Relaxed point defects in Sr2SnO4 (Cmce)

Each is one defect in a periodic cell, named by the atoms that it adds and removes. Nearby atoms may have rearranged, and its site needn't be the most stable one. Unless it was free, the lattice is the bulk crystal's, which may come from another functional.

One interstitial H atom (HO48Sn12Sr24, charge +1), loosely relaxed in r2SCAN:
85
Lattice="0 0 -11.6118 8.5783 6.2671 -5.8059 8.5783 -6.2671 -5.8059" pbc="T T T"
O 15.761 -0.542 -21.785
Sn 14.355 0.004 -20.387
O 14.146 -2.023 -20.011
O 12.877 0.385 -18.973
O 15.738 0.146 -18.87
O 11.47 -2.019 -17.705
Sr 14.33 -1.838 -17.504
Sn 11.472 0.026 -17.454
Sr 8.589 1.85 -17.353
Sn 8.556 6.193 -17.399
Sr 14.29 1.837 -17.314
O 11.451 2.053 -17.152
O 8.223 -4.239 -16.894
H 7.45 -4.234 -16.233
O 7.177 -0.219 -15.992
O 10.049 -0.186 -15.961
O 12.93 -0.202 -16.039
O 15.746 -0.098 -15.951
O 6.151 -4.269 -15.053
O 8.6 2.053 -14.792
O 14.257 2.045 -14.711
Sr 11.412 1.84 -14.616
Sr 5.684 1.855 -14.584
Sr 5.794 -1.871 -14.495
Sr 11.445 -1.816 -14.46
Sn 8.588 0.02 -14.525
Sn 14.298 -0.01 -14.524
Sr 8.649 4.414 -14.391
Sr 8.74 -4.392 -14.283
O 8.615 -2.015 -14.249
O 12.784 0.125 -13.156
O 7.12 0.213 -13.105
O 4.257 0.172 -13.034
O 9.961 0.219 -13.022
O 15.696 0.216 -13.022
O 5.761 -2.063 -11.913
O 11.44 -2.045 -11.864
O 8.559 4.215 -11.785
Sr 14.225 -1.86 -11.718
Sr 2.845 -1.844 -11.688
Sr 8.59 -1.813 -11.688
Sr 14.07 1.868 -11.749
Sn 5.726 -0.029 -11.632
Sn 11.418 -0.005 -11.618
Sn 8.583 6.258 -11.599
O 8.605 -4.214 -11.475
Sr 8.54 1.825 -11.545
Sr 2.994 1.853 -11.512
O 5.693 2.028 -11.36
O 11.457 2.052 -11.384
O 4.306 -0.201 -10.159
O 7.166 -0.194 -10.184
O 12.922 -0.121 -10.237
O 10.039 -0.21 -10.126
O 1.416 -0.127 -10.147
O 8.609 2.02 -8.986
O 2.844 2.046 -8.929
Sr 8.555 -4.423 -8.84
Sr 5.743 1.827 -8.784
Sr 11.306 1.857 -8.798
Sn 2.878 -0.007 -8.712
Sn 8.575 -0.024 -8.706
Sr 8.573 4.406 -8.689
Sr 5.726 -1.825 -8.629
Sr 11.515 -1.831 -8.647
O 2.844 -2.045 -8.468
O 5.778 4.22 -8.489
O 8.524 -2.059 -8.426
O 11.318 4.262 -8.434
O 4.306 0.206 -7.27
O 7.152 0.213 -7.255
O 1.487 0.112 -7.197
O 9.991 0.19 -7.241
O 8.766 4.206 -6.194
O 5.7 -2.027 -6.077
Sr 2.845 -1.808 -5.865
Sr 8.586 -1.791 -5.875
Sn 5.713 0.005 -5.8
Sr 2.897 1.837 -5.718
O 5.701 2.04 -5.531
O 4.29 -0.23 -4.329
O 1.406 -0.126 -4.316
O 2.937 2.059 -3.184
Sn 2.839 0.035 -2.87
O 1.389 0.463 -1.382

One interstitial H atom (HO48Sn12Sr24, charge -1), relaxed in r2SCAN:
85
Lattice="0 0 -11.6118 8.5783 6.2671 -5.8059 8.5783 -6.2671 -5.8059" pbc="T T T"
O 15.654 -0.374 -21.872
Sn 14.305 -0.05 -20.342
O 14.275 -2.088 -20.049
O 15.802 0.086 -18.964
H 12.848 3.031 -18.86
O 12.929 0.146 -18.792
O 11.473 -2.073 -17.68
Sr 14.196 -1.851 -17.503
Sn 11.397 -0.032 -17.392
Sn 17.127 0.019 -17.429
Sr 14.292 1.89 -17.4
Sr 8.617 1.835 -17.327
O 8.453 -4.263 -17.148
O 11.192 1.966 -17.02
O 9.896 -0.363 -16.015
O 15.63 -0.249 -16.045
O 7.039 -0.188 -15.862
O 12.758 -0.213 -15.882
O 5.907 -4.315 -14.893
O 8.63 2.013 -14.781
O 14.273 2.017 -14.772
Sr 8.564 -4.451 -14.588
Sr 5.681 1.797 -14.573
Sn 8.551 -0.025 -14.498
Sn 14.269 -0.024 -14.526
Sr 11.415 1.831 -14.541
Sr 11.401 -1.873 -14.43
Sr 8.573 4.394 -14.424
O 14.238 -2.062 -14.259
Sr 5.745 -1.953 -14.339
O 8.495 -2.063 -14.195
O 11.37 4.2 -14.195
O 4.343 -0.083 -13.135
O 10.06 0.134 -13.113
O 15.778 0.151 -13.15
O 12.919 0.177 -12.989
O 7.203 0.307 -12.973
O 11.485 -2.069 -11.852
Sr 2.794 -1.94 -11.808
O 8.692 4.229 -11.796
O 6.074 -2 -11.663
Sr 8.551 -1.858 -11.654
Sr 14.217 -1.879 -11.701
Sn 5.714 -0.011 -11.589
Sn 11.429 -0.022 -11.596
Sr 14.35 1.818 -11.575
Sr 2.89 1.811 -11.527
Sr 8.652 1.826 -11.496
O 8.403 -4.219 -11.408
O 5.496 2.02 -11.385
O 11.383 2.017 -11.361
O 4.178 -0.323 -10.25
O 9.922 -0.222 -10.221
O 1.325 -0.183 -10.077
O 12.789 -0.209 -10.085
O 7.038 0.013 -10.022
O 2.885 2.007 -8.978
O 8.613 2.051 -8.931
Sr 8.499 -4.432 -8.808
Sr 5.704 1.834 -8.76
Sr 5.716 -1.853 -8.691
Sn 2.842 -0.042 -8.712
Sn 8.572 0.018 -8.689
Sr 11.471 1.883 -8.729
O 11.058 4.269 -8.686
Sr 8.555 4.422 -8.693
Sr 11.436 -1.848 -8.613
O 8.519 -2.039 -8.491
O 4.367 0.146 -7.347
O 10.083 0.139 -7.333
O 1.486 0.231 -7.188
O 7.236 0.22 -7.144
O 5.826 -2.071 -6.114
O 8.685 4.205 -6.137
Sr 8.49 -1.879 -5.891
Sr 2.755 -1.864 -5.826
Sn 5.708 -0.045 -5.799
Sn 8.571 6.23 -5.82
Sr 2.918 1.808 -5.721
O 5.613 2.004 -5.54
O 4.198 -0.295 -4.436
O 1.338 0.083 -4.319
O 3.045 2.03 -3.112
Sn 2.83 -0.003 -2.92
O 1.478 0.299 -1.398

One interstitial H atom (HO48Sn12Sr24, atomic moments summing to 0.7 μB), relaxed in r2SCAN:
85
Lattice="0 0 -11.6118 8.5783 6.2671 -5.8059 8.5783 -6.2671 -5.8059" pbc="T T T"
O 15.624 -0.27 -21.861
O 14.344 2.01 -20.61
Sn 14.285 -0.027 -20.322
O 14.268 -2.067 -20.056
O 15.801 0.124 -18.957
O 12.934 0.198 -18.782
H 12.876 3.105 -18.804
O 11.495 -2.061 -17.675
Sr 14.206 -1.864 -17.495
Sn 11.416 -0.021 -17.412
Sr 8.612 1.821 -17.332
Sr 14.36 1.807 -17.325
O 8.468 -4.244 -17.148
O 11.294 2.013 -17.123
O 15.628 -0.26 -16.05
O 9.913 -0.276 -16.037
O 7.063 -0.157 -15.892
O 12.764 -0.183 -15.88
O 8.615 2.025 -14.771
O 14.298 2.015 -14.762
Sr 8.574 -4.447 -14.585
Sr 5.688 1.818 -14.579
Sr 11.434 1.824 -14.571
Sr 5.767 -1.862 -14.454
Sn 8.566 -0.011 -14.511
Sn 14.279 -0.03 -14.515
Sr 11.411 -1.869 -14.439
Sr 8.549 4.401 -14.436
O 8.517 -2.056 -14.25
O 14.256 -2.068 -14.256
O 11.393 4.206 -14.24
O 15.794 0.143 -13.152
O 4.359 0.033 -13.149
O 10.076 0.13 -13.138
O 7.21 0.241 -12.984
O 12.934 0.189 -12.977
O 11.487 -2.069 -11.864
O 8.671 4.21 -11.853
O 5.892 -2.066 -11.838
Sr 2.723 -1.858 -11.682
Sr 8.52 -1.864 -11.683
Sr 14.224 -1.874 -11.691
Sn 5.703 -0.025 -11.61
Sn 11.425 -0.029 -11.606
Sn 17.134 -0.014 -11.613
Sn 8.564 6.252 -11.612
Sr 2.902 1.826 -11.532
Sr 8.64 1.82 -11.531
Sr 14.337 1.822 -11.548
O 8.465 -4.244 -11.358
O 5.569 2.011 -11.372
O 11.355 2.014 -11.365
O 4.189 -0.288 -10.246
O 9.911 -0.245 -10.237
O 1.321 -0.182 -10.072
O 7.041 -0.154 -10.07
O 12.766 -0.189 -10.07
O 2.876 2.015 -8.98
O 8.578 2.021 -8.972
Sr 8.55 -4.445 -8.785
Sr 5.71 1.821 -8.783
Sr 11.421 1.816 -8.789
Sn 2.842 -0.023 -8.709
Sn 8.559 -0.016 -8.706
Sr 5.694 -1.864 -8.64
Sr 11.416 -1.863 -8.628
Sr 8.561 4.402 -8.649
O 8.539 -2.059 -8.453
O 11.243 4.205 -8.49
O 4.356 0.136 -7.34
O 10.072 0.137 -7.336
O 1.496 0.226 -7.175
O 7.208 0.222 -7.176
O 5.801 -2.06 -6.069
O 8.637 4.211 -6.073
Sr 2.775 -1.868 -5.876
Sr 8.503 -1.863 -5.884
Sn 5.701 -0.023 -5.803
Sr 2.91 1.818 -5.719
O 5.597 2.014 -5.536
O 4.195 -0.294 -4.425
O 1.33 -0.11 -4.272
O 2.945 2.015 -3.136
Sn 2.839 -0.024 -2.899
O 1.492 0.246 -1.366

One interstitial Ag atom (AgO48Sn12Sr24, charge +1), loosely relaxed in r2SCAN:
85
Lattice="0 0 -11.6118 8.5783 6.2671 -5.8059 8.5783 -6.2671 -5.8059" pbc="T T T"
O 15.614 -0.033 -21.918
O 14.269 2.103 -20.527
Sn 14.309 0.068 -20.359
O 14.404 -1.999 -20.27
O 15.88 0.195 -19.032
O 13.063 0.116 -18.723
Sr 14.636 -1.77 -17.8
O 11.375 -2.079 -17.739
Sn 11.487 -0.055 -17.41
Sr 8.711 1.856 -17.369
Sr 14.358 1.891 -17.387
O 8.626 -4.2 -17.262
O 11.495 2.005 -17.17
O 9.911 -0.161 -16.053
O 15.648 -0.148 -16.106
Ag 12.928 -2.879 -15.925
O 7.024 -0.208 -15.856
O 12.721 -0.404 -15.809
O 14.136 2.016 -14.852
O 11.291 -4.111 -14.807
O 8.505 2.08 -14.837
Sr 5.787 1.87 -14.675
Sr 8.602 -4.37 -14.639
Sr 11.502 1.87 -14.612
Sr 8.601 4.46 -14.573
Sn 14.286 -0.016 -14.544
Sn 8.543 0.067 -14.516
Sr 5.683 -1.797 -14.376
O 8.585 -1.975 -14.186
Sr 11.115 -1.737 -14.208
O 4.388 0.332 -13.157
O 15.794 0.282 -13.192
O 10.069 0.295 -13.132
O 12.95 0.168 -12.971
O 7.233 0.275 -12.955
O 8.634 4.281 -11.98
O 11.439 -1.983 -11.751
O 5.736 -1.947 -11.793
Sn 8.636 -6.211 -11.652
Sr 2.873 -1.831 -11.655
Sn 17.12 0.019 -11.658
Sr 2.643 1.789 -11.723
Sr 8.483 -1.791 -11.612
Sr 14.267 -1.816 -11.635
Sn 5.725 0.126 -11.59
Sn 11.441 0.078 -11.593
Sr 14.302 1.889 -11.574
Sr 8.636 1.899 -11.51
O 8.551 -4.188 -11.376
O 11.445 2.112 -11.366
O 5.907 2.16 -11.291
O 9.896 -0.095 -10.281
O 4.148 -0.037 -10.337
O 1.347 -0.11 -10.135
O 7.048 -0.132 -10.006
O 12.751 -0.088 -10.037
O 11.33 -4.231 -8.968
O 8.615 2.067 -8.861
Sr 8.631 -4.415 -8.825
Sn 2.879 0.103 -8.763
Sr 11.499 1.898 -8.765
Sr 5.636 -1.843 -8.72
Sr 11.408 -1.836 -8.697
Sn 8.639 0 -8.698
O 2.906 -1.971 -8.576
Sr 8.559 4.48 -8.618
O 8.672 -2.034 -8.521
Sr 6.065 1.824 -8.536
O 5.907 4.231 -8.391
O 4.433 0.221 -7.427
O 10.186 0.183 -7.373
O 1.577 0.274 -7.198
O 7.35 0.161 -7.1
O 5.718 -2.025 -6.151
Sr 2.851 -1.796 -5.966
O 8.539 4.247 -6.003
Sr 8.579 -1.821 -5.915
Sn 5.739 -0.016 -5.828
Sr 2.935 1.882 -5.738
O 5.705 2.037 -5.645
O 4.204 -0.14 -4.489
O 1.381 -0.237 -4.319
Sn 2.886 0 -2.935
O 3.025 -2.008 -2.601
O 1.451 0.073 -1.463

One interstitial Ag atom (AgO48Sn12Sr24, charge +3), loosely relaxed in r2SCAN:
85
Lattice="0 0 -11.6118 8.5783 6.2671 -5.8059 8.5783 -6.2671 -5.8059" pbc="T T T"
O 15.806 -0.144 -21.686
O 14.353 2.027 -20.427
Sn 14.291 -0.034 -20.322
O 14.224 -2.049 -20.064
O 12.717 0.166 -19.003
O 15.621 0.083 -18.764
Sr 14.147 1.744 -17.603
O 11.6 -2.045 -17.493
Sn 11.389 -0.02 -17.451
Sr 14.315 -1.854 -17.412
O 11.252 2.03 -17.42
Sr 8.499 -1.842 -17.341
O 8.649 -4.236 -17.18
O 7.246 -0.012 -16.101
O 12.931 0.068 -16.066
O 15.816 -0.162 -15.866
O 10.067 -0.136 -15.916
Sr 11.251 1.865 -14.698
O 8.582 2.095 -14.742
Sr 8.506 -4.429 -14.596
Sr 11.552 -1.814 -14.605
Sn 14.3 0.116 -14.553
Sr 5.759 1.878 -14.623
O 8.526 -2.004 -14.452
Sr 5.733 -1.814 -14.546
Sn 8.555 0.059 -14.546
Sr 8.601 4.472 -14.378
O 14.164 -1.925 -14.329
O 11.328 4.239 -14.191
O 7.001 0.133 -13.195
O 12.841 0.58 -13.189
O 9.965 0.234 -13.051
O 15.633 0.322 -13.02
O 4.16 0.151 -12.864
Sr 9.004 -1.852 -12.011
O 11.546 -1.947 -12.028
Sr 14.326 -1.797 -11.755
O 8.65 4.27 -11.753
O 5.676 -2.089 -11.75
Sr 2.815 -1.825 -11.728
Sn 8.566 -6.202 -11.602
Sn 17.136 -0.013 -11.617
Sn 5.705 0.052 -11.592
Sn 11.481 0.083 -11.643
Sr 8.597 1.877 -11.559
Sr 2.729 1.855 -11.539
O 8.562 -4.142 -11.397
Sr 14.325 1.819 -11.385
O 5.948 2.016 -11.222
O 11.323 2.066 -11.25
O 7.406 -0.458 -10.465
O 1.519 -0.222 -10.252
O 12.99 -0.138 -10.29
Ag 6.909 -2.38 -10.122
O 10.107 -0.325 -10.071
O 4.498 -0.234 -9.932
O 5.907 -3.99 -9.26
O 2.938 2.045 -8.964
O 8.582 1.957 -8.925
Sr 8.68 -4.54 -8.75
O 11.376 -4.187 -8.813
Sn 8.545 -0.058 -8.727
Sn 2.819 0.027 -8.694
Sr 11.353 1.842 -8.75
Sr 5.603 1.894 -8.676
Sr 8.593 4.414 -8.695
O 8.216 -2.159 -8.572
Sr 11.574 -1.827 -8.602
Sr 5.208 -1.907 -8.081
O 6.93 0.069 -7.442
O 1.299 0.282 -7.35
O 9.827 -0.179 -7.183
O 4.087 0.103 -7.041
O 8.444 4.239 -6.122
Sn 5.69 0.077 -5.766
Sr 8.547 1.862 -5.8
O 5.692 -2.015 -5.719
Sr 2.725 -1.82 -5.703
Sr 2.873 1.878 -5.701
O 5.695 2.106 -5.695
O 1.497 -0.047 -4.399
O 4.403 0.009 -4.186
Sn 2.875 0.035 -2.866
O 2.88 -2.014 -2.761
O 1.357 0.076 -1.506

One interstitial Ag atom (AgO48Sn12Sr24, charge -1), loosely relaxed in r2SCAN:
85
Lattice="0 0 -11.6118 8.5783 6.2671 -5.8059 8.5783 -6.2671 -5.8059" pbc="T T T"
O 15.802 -0.384 -21.75
O 14.504 1.918 -20.801
Sn 14.341 -0.056 -20.352
O 12.83 0.071 -18.877
O 15.715 0.087 -18.848
O 11.538 -2.12 -17.597
Sr 14.241 -1.865 -17.501
Sn 8.602 -6.244 -17.39
Sr 8.652 1.881 -17.414
Sn 11.354 -0.12 -17.333
Sr 14.177 1.458 -17.322
O 8.512 -4.207 -17.072
O 11.161 1.883 -17.097
O 12.852 -0.19 -15.922
O 15.723 -0.238 -15.943
O 7.119 -0.042 -15.905
O 9.971 -0.483 -15.833
O 8.879 2.071 -14.92
Sr 5.607 -1.941 -14.689
O 14.311 2.047 -14.74
Sr 11.406 1.849 -14.588
Sr 5.613 1.864 -14.644
Sr 8.486 -4.351 -14.487
Sn 14.312 -0.004 -14.476
Sr 11.525 -1.831 -14.389
Sn 8.545 0.102 -14.427
Sr 8.649 4.396 -14.397
O 14.261 -2.026 -14.205
O 5.731 4.186 -14.229
O 11.358 4.207 -14.153
O 8.261 -1.91 -14.024
O 4.329 0.153 -13.087
O 12.871 0.21 -13.055
O 10.03 0.207 -12.976
O 15.739 0.225 -13.042
O 7.243 0.907 -13.027
O 4.598 -3.151 -12.851
O 11.439 -2.028 -11.858
Ag 6.093 -2.152 -11.763
Sr 2.849 -1.888 -11.784
Sr 14.368 -1.828 -11.685
O 8.732 4.265 -11.744
Sn 8.576 -6.228 -11.6
Sr 8.922 -1.837 -11.555
Sn 11.512 0.035 -11.555
Sn 5.874 0.311 -11.553
Sr 14.321 1.84 -11.596
O 8.397 -4.182 -11.435
Sr 2.869 1.807 -11.441
Sr 8.882 1.926 -11.397
O 11.549 2.069 -11.28
O 5.318 2.187 -11.211
O 12.948 -0.302 -10.187
O 1.463 -0.183 -10.16
O 4.313 -0.246 -10.077
O 10.1 -0.155 -10.073
O 7.262 0.63 -10.028
Sr 8.491 -4.38 -8.834
O 2.878 2.048 -8.832
O 8.361 -1.961 -8.675
Sn 2.848 -0.028 -8.682
Sn 8.621 0.102 -8.652
Sr 5.565 1.873 -8.663
Sr 5.734 -1.795 -8.564
Sr 11.508 -1.796 -8.567
Sr 8.676 4.467 -8.638
Sr 11.589 1.957 -8.547
O 9.03 2.107 -8.545
O 1.4 0.255 -7.257
O 4.271 0.098 -7.204
O 7.132 0.217 -7.233
O 9.93 -0.167 -7.142
O 8.651 4.267 -6.136
O 5.809 -2.02 -5.936
Sr 2.835 -1.79 -5.779
Sr 8.483 -1.827 -5.832
Sn 5.73 0.045 -5.783
Sr 2.93 1.835 -5.758
O 5.622 2.087 -5.635
O 4.261 -0.132 -4.385
O 1.408 0.117 -4.358
O 2.959 2.136 -3.178
O 2.632 -1.906 -2.905
Sn 2.851 0.111 -2.892
O 1.418 0.341 -1.448

One interstitial Ag atom (AgO48Sn12Sr24, charge +2, atomic moments summing to 0.9 μB), relaxed in r2SCAN:
85
Lattice="0 0 -11.6118 8.5783 6.2671 -5.8059 8.5783 -6.2671 -5.8059" pbc="T T T"
O 15.598 -0.282 -21.869
O 14.314 2.048 -20.657
Sn 14.245 0.045 -20.304
O 14.224 -1.994 -19.942
O 15.765 0.238 -18.903
O 12.915 0.396 -18.75
O 11.501 -1.969 -17.612
Sr 14.17 -1.824 -17.368
Sn 11.423 0.088 -17.383
Sn 8.606 6.197 -17.393
Sr 14.41 1.853 -17.276
O 8.595 -4.304 -17.17
O 11.397 2.16 -17.005
O 9.893 -0.16 -16.078
O 15.623 -0.136 -16.048
Ag 10.141 3.727 -15.969
O 7.07 -0.102 -15.931
O 12.772 -0.099 -15.834
O 11.257 -4.271 -14.858
O 8.548 2.118 -14.785
Sr 8.577 -4.418 -14.575
Sr 5.798 -1.838 -14.598
Sr 5.703 1.858 -14.631
O 14.357 2.028 -14.602
Sr 11.372 -1.869 -14.511
Sn 14.333 -0.032 -14.488
Sn 8.582 0.059 -14.537
O 14.29 -2.066 -14.351
Sr 11.648 1.749 -14.364
O 8.536 -2.007 -14.347
Sr 8.174 4.435 -14.135
O 4.457 0.126 -13.254
O 15.899 0.013 -13.155
O 10.111 0.13 -13.181
O 7.266 0.286 -12.987
O 13.015 0.141 -12.924
Sr 3.289 -1.872 -12.138
O 5.801 -2.029 -11.96
O 11.475 -2.064 -11.904
Sr 14.201 -1.851 -11.717
Sr 8.544 -1.82 -11.747
O 8.588 4.247 -11.704
Sn 8.577 -6.224 -11.576
Sn 5.75 0.023 -11.636
Sn 11.435 -0.048 -11.614
Sr 14.378 1.822 -11.563
Sr 2.935 1.869 -11.603
Sr 8.642 1.835 -11.519
O 11.392 2.007 -11.461
O 8.552 -4.188 -11.367
O 5.627 2.039 -11.349
O 4.123 -0.241 -10.339
O 9.912 -0.175 -10.26
O 7.059 -0.241 -10.092
O 12.728 -0.2 -10.035
O 1.176 -0.401 -9.888
O 11.418 -4.19 -8.863
Sr 11.437 1.812 -8.892
O 8.492 2.008 -8.949
Sr 5.791 1.827 -8.79
Sr 8.602 -4.417 -8.74
Sn 2.841 -0.005 -8.722
Sn 8.584 -0.034 -8.717
Sr 8.571 4.401 -8.719
Sr 5.708 -1.831 -8.608
Sr 11.39 -1.825 -8.568
O 2.917 -2.092 -8.467
O 8.685 -2.05 -8.409
O 4.374 0.171 -7.416
O 10.084 0.272 -7.32
O 7.186 0.065 -7.227
O 1.54 0.137 -7.118
O 5.681 -2.042 -5.971
O 8.736 4.119 -6.022
Sr 8.573 -1.867 -5.839
Sr 2.829 -1.843 -5.791
Sn 5.686 0.002 -5.842
Sr 8.441 1.724 -5.82
Sr 2.836 1.855 -5.727
O 5.75 2.047 -5.669
O 4.167 -0.04 -4.502
O 1.298 -0.084 -4.207
O 2.911 -2.035 -2.922
Sn 2.863 0.046 -2.935
O 1.634 0.065 -1.265

One interstitial S atom (O48SSn12Sr24, charge -2), loosely relaxed in r2SCAN:
85
Lattice="0 0 -11.6118 8.5783 6.2671 -5.8059 8.5783 -6.2671 -5.8059" pbc="T T T"
O 15.786 0.222 -21.663
O 14.163 2.053 -20.383
Sn 14.312 0.021 -20.29
O 12.864 -0.071 -18.878
O 15.743 0.172 -18.832
O 11.351 -2.202 -17.787
Sr 14.437 -1.898 -17.571
Sn 8.578 -6.258 -17.37
Sr 14.518 1.866 -17.379
Sr 8.706 1.962 -17.408
Sn 11.495 -0.242 -17.347
O 8.762 -4.22 -17.243
O 8.205 4.318 -17.137
S 11.761 2.05 -16.796
O 12.977 -0.675 -15.973
O 7.245 -0.258 -16.011
O 15.765 -0.249 -15.962
O 10.089 -0.488 -15.863
Sr 5.869 1.828 -14.654
O 8.723 1.973 -14.688
Sr 8.676 -4.442 -14.556
Sr 8.565 4.426 -14.554
Sr 5.797 -1.845 -14.481
Sn 8.625 -0.082 -14.51
Sn 14.311 -0.069 -14.515
O 5.912 4.222 -14.41
Sr 11.51 -1.887 -14.315
O 8.523 -2.104 -14.141
Sr 11.287 1.926 -14.108
O 12.817 0.144 -13.103
O 7.116 0.216 -13.147
O 15.699 0.193 -12.985
O 4.267 0.33 -13.028
O 9.953 0.07 -12.929
O 5.696 -2.029 -11.945
Sr 2.891 -1.705 -11.936
O 8.547 4.163 -11.925
O 11.422 -2.073 -11.73
Sr 8.665 -1.878 -11.626
Sr 14.364 -1.86 -11.597
Sn 5.752 -0.013 -11.626
Sn 8.617 6.183 -11.606
Sn 11.471 -0.023 -11.544
Sr 2.823 1.789 -11.502
Sr 8.522 1.796 -11.542
Sr 14.268 1.813 -11.485
O 11.493 2.034 -11.457
O 8.62 -4.28 -11.352
O 5.845 2.018 -11.335
O 7.227 -0.391 -10.258
O 1.527 -0.223 -10.178
O 12.977 -0.193 -10.211
O 4.384 -0.143 -10.092
O 10.104 -0.088 -10.061
O 8.245 1.924 -9.108
O 11.246 -4.213 -8.952
O 5.884 -4.299 -8.942
O 2.813 2.035 -8.932
Sr 5.76 1.823 -8.756
Sr 8.594 -4.493 -8.746
Sr 5.67 -1.906 -8.667
Sr 11.383 -1.853 -8.65
Sn 2.908 -0.015 -8.671
Sn 8.577 -0.04 -8.719
O 8.694 -2.096 -8.551
Sr 11.441 1.937 -8.608
Sr 8.532 4.305 -8.542
O 3.016 -2.005 -8.275
O 5.816 4.181 -8.281
O 7.072 -0.078 -7.369
O 1.42 0.177 -7.278
O 10.031 3.163 -7.271
O 9.964 0.092 -7.166
O 4.281 0.313 -7.187
Sr 8.642 -1.852 -5.954
O 5.611 -2.04 -5.936
Sn 5.785 0.032 -5.82
Sr 3.015 -1.821 -5.712
Sr 2.789 1.809 -5.716
O 6.031 2.047 -5.656
O 1.48 -0.265 -4.387
O 4.377 0.228 -4.375
O 3.362 -1.911 -3.06
Sn 2.913 0.048 -2.945
O 1.4 0.013 -1.498

One interstitial S atom (O48SSn12Sr24), loosely relaxed in r2SCAN:
85
Lattice="0 0 -11.6118 8.5783 6.2671 -5.8059 8.5783 -6.2671 -5.8059" pbc="T T T"
O 15.608 -0.162 -21.891
O 14.271 2.06 -20.646
Sn 14.253 0.027 -20.372
O 14.288 -2.03 -20.11
O 15.751 0.17 -18.972
O 12.905 0.217 -18.861
O 11.497 -2.035 -17.764
Sr 14.228 -1.829 -17.55
Sn 11.418 -0.026 -17.48
Sr 14.318 1.837 -17.354
Sr 8.602 1.84 -17.32
O 8.571 -4.238 -17.241
O 11.37 2.005 -17.247
O 15.68 -0.358 -16.069
O 9.963 -0.217 -16.02
O 12.817 -0.204 -15.962
O 7.077 -0.139 -15.941
O 11.42 -4.055 -14.983
O 14.439 1.963 -14.834
Sr 8.471 -4.406 -14.672
Sr 11.462 1.529 -14.69
O 8.451 2.007 -14.736
Sn 14.33 -0.054 -14.556
Sr 5.733 1.831 -14.579
Sr 5.697 -1.831 -14.486
Sn 8.534 -0.027 -14.534
S 11.206 4.167 -14.486
Sr 8.322 4.4 -14.497
Sr 11.42 -1.824 -14.424
O 8.518 -2.06 -14.311
O 14.271 -2.071 -14.256
O 12.31 3.465 -13.496
O 4.345 0.142 -13.18
O 10.024 0.137 -13.129
O 15.788 0.135 -13.144
O 7.177 0.101 -13.019
O 12.893 0.166 -13.046
O 8.728 4.285 -11.954
O 11.458 -2.059 -11.883
O 5.626 -2.047 -11.85
Sn 8.568 -6.215 -11.658
Sr 8.499 -1.86 -11.717
Sr 2.849 -1.847 -11.733
Sr 14.239 -1.841 -11.712
Sr 2.865 1.876 -11.68
Sn 5.687 0.002 -11.637
Sn 11.394 -0.023 -11.605
Sr 8.586 1.859 -11.618
Sr 14.247 1.88 -11.649
O 5.773 2.061 -11.493
O 8.339 -4.209 -11.296
O 11.291 1.97 -11.22
O 4.172 -0.024 -10.285
O 9.907 -0.329 -10.226
O 7.062 -0.176 -10.141
O 12.774 -0.217 -10.123
O 1.292 -0.196 -10.047
O 8.587 2.039 -9.051
Sr 5.783 1.853 -8.879
Sr 8.537 -4.423 -8.771
Sr 11.396 -1.839 -8.682
Sn 8.546 -0.001 -8.741
Sn 2.824 0.289 -8.732
Sr 11.402 1.825 -8.748
Sr 5.804 -1.888 -8.643
O 11.374 4.218 -8.581
Sr 8.573 4.42 -8.644
O 8.479 -2.038 -8.431
O 4.34 0.261 -7.376
O 10.014 0.152 -7.333
O 7.179 0.323 -7.243
O 1.465 0.558 -7.212
O 5.926 -1.998 -6.041
O 8.573 4.207 -6.048
Sr 8.503 -1.844 -5.887
Sn 5.704 0.026 -5.846
Sn 8.564 6.251 -5.818
Sr 2.721 -1.916 -5.67
Sr 2.942 1.861 -5.653
O 5.617 2.054 -5.506
O 4.207 -0.22 -4.449
O 1.342 -0.081 -4.309
O 2.852 2.049 -3.096
Sn 2.839 0.004 -2.924
O 1.496 0.124 -1.388
